Relaxed crystal structures

Mn6Fe7 (R3m), no spin, relaxed in r2SCAN:
{"group": "R3m", "cell": {"a": 4.462, "c": 23.531}, "sites": [["Mn", "3a", 0, 0, 0], ["Mn", "3a", 0, 0, 0.1624], ["Mn", "3a", 0, 0, 0.8381], ["Fe", "3a", 0, 0, 0.3515], ["Mn", "3a", 0, 0, 0.6486], ["Mn", "3a", 0, 0, 0.4549], ["Mn", "3a", 0, 0, 0.5447], ["Fe", "9b", 0.1631, 0.8369, 0.7454], ["Fe", "9b", 0.8373, 0.1627, 0.2543]]}

Mn6Fe7 (R3m), relaxed in r2SCAN:
{"group": "R3m", "cell": {"a": 4.71, "c": 25.915}, "sites": [["Mn", "3a", 0, 0, 0], ["Mn", "3a", 0, 0, 0.1642], ["Mn", "3a", 0, 0, 0.836], ["Fe", "3a", 0, 0, 0.3479], ["Mn", "3a", 0, 0, 0.6513], ["Mn", "3a", 0, 0, 0.4535], ["Mn", "3a", 0, 0, 0.5468], ["Fe", "9b", 0.164, 0.836, 0.7435], ["Fe", "9b", 0.8363, 0.1637, 0.2567]]}
